Relaxed structures: Ag2Au2SnPbO4

In Ag2Au2SnPbO4, every Ag atom was replaced by Li, Na or Cu. Each began in the structure of Ag2Au2SnPbO4, and the atoms and the lattice relaxed within its symmetry.

Ag2Au2SnPbO4 (C2), relaxed in PBEsol (our DFT code):
{"group": "C2", "cell": {"a": 8.353, "b": 8.867, "c": 5.976, "beta": 130.92}, "sites": [["Ag", "4c", 0.245, 0.2507, 0.2443], ["Au", "4c", 0.0007, 0.996, 0.2482], ["O", "4c", 0.188, 0.5512, 0.5097], ["O", "4c", 0.1884, 0.444, 0.9923], ["Pb", "2a", 0, 0.6303, 0], ["Sn", "2b", 0, 0.3859, 0.5]]}

Ag2Au2SnPbO4 (C2), relaxed in PBEsol+D3(BJ)+U (VASP):
{"group": "C2", "cell": {"a": 8.284, "b": 8.524, "c": 5.858, "beta": 130.03}, "sites": [["Ag", "4c", 0.2438, 0.2507, 0.2454], ["Au", "4c", 0, 0.9969, 0.7512], ["O", "4c", 0.1867, 0.4477, 0.9843], ["O", "4c", 0.1867, 0.5462, 0.5006], ["Pb", "2a", 0, 0.6405, 0], ["Sn", "2b", 0, 0.3763, 0.5]]}

Ag2Au2SnPbO4 (C2), relaxed in TM (VASP):
{"group": "C2", "cell": {"a": 8.337, "b": 8.727, "c": 5.947, "beta": 129.92}, "sites": [["Ag", "4c", 0.2437, 0.2512, 0.7461], ["Au", "4c", 0.0005, 0.9963, 0.2523], ["O", "4c", 0.1851, 0.4474, 0.4813], ["O", "4c", 0.1859, 0.5463, 0.9994], ["Pb", "2b", 0, 0.6375, 0.5], ["Sn", "2a", 0, 0.3801, 0]]}

Ag2Au2SnPbO4 (C2), relaxed in HSE06 (our DFT code):
{"group": "C2", "cell": {"a": 8.423, "b": 9.231, "c": 6.134, "beta": 131.81}, "sites": [["Ag", "4c", 0.2478, 0.2513, 0.2461], ["Au", "4c", 0.0013, 0.9967, 0.2471], ["O", "4c", 0.1883, 0.5538, 0.5169], ["O", "4c", 0.19, 0.4421, 0.9982], ["Pb", "2a", 0, 0.6151, 0], ["Sn", "2b", 0, 0.3973, 0.5]]}

Ag2Au2SnPbO4 (C2), relaxed in HISS+SOC (our DFT code):
{"group": "C2", "cell": {"a": 8.347, "b": 9.202, "c": 6.079, "beta": 131.52}, "sites": [["Ag", "4c", 0.2477, 0.2513, 0.2468], ["Au", "4c", 0.0007, 0.997, 0.2471], ["O", "4c", 0.1891, 0.5519, 0.518], ["O", "4c", 0.1896, 0.444, 0.9993], ["Pb", "2a", 0, 0.6143, 0], ["Sn", "2b", 0, 0.3972, 0.5]]}

Li2Au2SnPbO4 (C2), relaxed in r2SCAN (our DFT code):
{"group": "C2", "cell": {"a": 8.391, "b": 8.291, "c": 6.152, "beta": 132.2}, "sites": [["Au", "4c", 0.0006, 0.9952, 0.2476], ["Li", "4c", 0.2468, 0.2576, 0.2592], ["O", "4c", 0.1897, 0.5681, 0.5295], ["O", "4c", 0.1903, 0.4227, 0.0081], ["Pb", "2a", 0, 0.6228, 0], ["Sn", "2b", 0, 0.3898, 0.5]]}

Li2Au2SnPbO4 (C2), relaxed in HSE06 (our DFT code):
{"group": "C2", "cell": {"a": 8.432, "b": 8.343, "c": 6.19, "beta": 132.51}, "sites": [["Au", "4c", 0.2464, 0.7538, 0.748], ["Li", "4c", 0.0062, 0.4948, 0.7542], ["O", "4c", 0.1579, 0.6796, 0.968], ["O", "4c", 0.1793, 0.3276, 0.487], ["Pb", "2b", 0, 0.1321, 0.5], ["Sn", "2a", 0, 0.8564, 0]]}

Li2Au2SnPbO4 (C2), relaxed in HISS+SOC (our DFT code):
{"group": "C2", "cell": {"a": 8.381, "b": 8.315, "c": 6.175, "beta": 132.73}, "sites": [["Au", "4c", 0.2467, 0.2531, 0.2479], ["Li", "4c", 0.0046, 0.9958, 0.2524], ["O", "4c", 0.1575, 0.1826, 0.4667], ["O", "4c", 0.178, 0.8239, 0.9859], ["Pb", "2a", 0, 0.6323, 0], ["Sn", "2b", 0, 0.357, 0.5]]}

Cu2Au2SnPbO4 (C2), relaxed in PBEsol+D3(BJ)+U (VASP):
{"group": "C2", "cell": {"a": 8.357, "b": 7.908, "c": 5.876, "beta": 131.11}, "sites": [["Au", "4c", 0.0014, 0.0022, 0.2519], ["Cu", "4c", 0.2491, 0.2485, 0.2425], ["O", "4c", 0.1857, 0.5619, 0.5203], ["O", "4c", 0.1898, 0.4304, 0.0025], ["Pb", "2a", 0, 0.6441, 0], ["Sn", "2b", 0, 0.3698, 0.5]]}

Cu2Au2SnPbO4 (C2), relaxed in r2SCAN (our DFT code):
{"group": "C2", "cell": {"a": 8.496, "b": 8.368, "c": 6.082, "beta": 132.57}, "sites": [["Au", "4c", 0.0028, 0.9979, 0.2505], ["Cu", "4c", 0.249, 0.2492, 0.2402], ["O", "4c", 0.1877, 0.5684, 0.5328], ["O", "4c", 0.191, 0.4267, 0.0123], ["Pb", "2a", 0, 0.6295, 0], ["Sn", "2b", 0, 0.3861, 0.5]]}

Cu2Au2SnPbO4 (C2), relaxed in HSE06 (our DFT code):
{"group": "C2", "cell": {"a": 8.523, "b": 8.483, "c": 6.176, "beta": 133.15}, "sites": [["Au", "4c", 0.0031, 0.9979, 0.2496], ["Cu", "4c", 0.2499, 0.7497, 0.7584], ["O", "4c", 0.1891, 0.569, 0.5345], ["O", "4c", 0.1934, 0.4268, 0.0158], ["Pb", "2a", 0, 0.6215, 0], ["Sn", "2b", 0, 0.3916, 0.5]]}

Cu2Au2SnPbO4 (C2), relaxed in HISS+SOC (our DFT code):
{"group": "C2", "cell": {"a": 8.461, "b": 8.478, "c": 6.148, "beta": 133.14}, "sites": [["Au", "4c", 0.0027, 0.998, 0.2494], ["Cu", "4c", 0.2495, 0.2498, 0.2417], ["O", "4c", 0.1902, 0.5676, 0.5368], ["O", "4c", 0.1933, 0.4286, 0.0181], ["Pb", "2a", 0, 0.6194, 0], ["Sn", "2b", 0, 0.3926, 0.5]]}

Na2Au2SnPbO4 (C2), held on the lattice of Ag2Au2SnPbO4, relaxed in PBEsol (our DFT code):
{"group": "C2", "cell": {"a": 8.353, "b": 8.867, "c": 5.976, "beta": 130.92}, "sites": [["Au", "4c", 0.0048, 0.9943, 0.2588], ["Na", "4c", 0.2397, 0.2607, 0.7702], ["O", "4c", 0.1846, 0.4489, 0.4787], ["O", "4c", 0.1925, 0.5394, 0], ["Pb", "2b", 0, 0.6261, 0.5], ["Sn", "2a", 0, 0.3873, 0]]}

Na2Au2SnPbO4 (C2), held on the lattice of Ag2Au2SnPbO4, relaxed in r2SCAN (our DFT code):
{"group": "C2", "cell": {"a": 8.385, "b": 9.105, "c": 6.049, "beta": 131.24}, "sites": [["Au", "4c", 0.0058, 0.9931, 0.2603], ["Na", "4c", 0.2372, 0.264, 0.7793], ["O", "4c", 0.1829, 0.4437, 0.484], ["O", "4c", 0.1927, 0.5432, 0.0091], ["Pb", "2b", 0, 0.618, 0.5], ["Sn", "2a", 0, 0.394, 0]]}

Na2Au2SnPbO4 (C2), held on the lattice of Ag2Au2SnPbO4, relaxed in HSE06 (our DFT code):
{"group": "C2", "cell": {"a": 8.429, "b": 9.23, "c": 6.137, "beta": 131.85}, "sites": [["Au", "4c", 0.0053, 0.9929, 0.2604], ["Na", "4c", 0.2368, 0.2648, 0.782], ["O", "4c", 0.1843, 0.4418, 0.4885], ["O", "4c", 0.1936, 0.5453, 0.0134], ["Pb", "2b", 0, 0.6117, 0.5], ["Sn", "2a", 0, 0.3987, 0]]}

Na2Au2SnPbO4 (C2), held on the lattice of Ag2Au2SnPbO4, relaxed in HISS+SOC (our DFT code):
{"group": "C2", "cell": {"a": 8.355, "b": 9.199, "c": 6.081, "beta": 131.58}, "sites": [["Au", "4c", 0.0051, 0.9937, 0.2596], ["Na", "4c", 0.238, 0.2628, 0.7782], ["O", "4c", 0.1844, 0.4449, 0.4891], ["O", "4c", 0.1937, 0.5436, 0.0136], ["Pb", "2b", 0, 0.6116, 0.5], ["Sn", "2a", 0, 0.3983, 0]]}
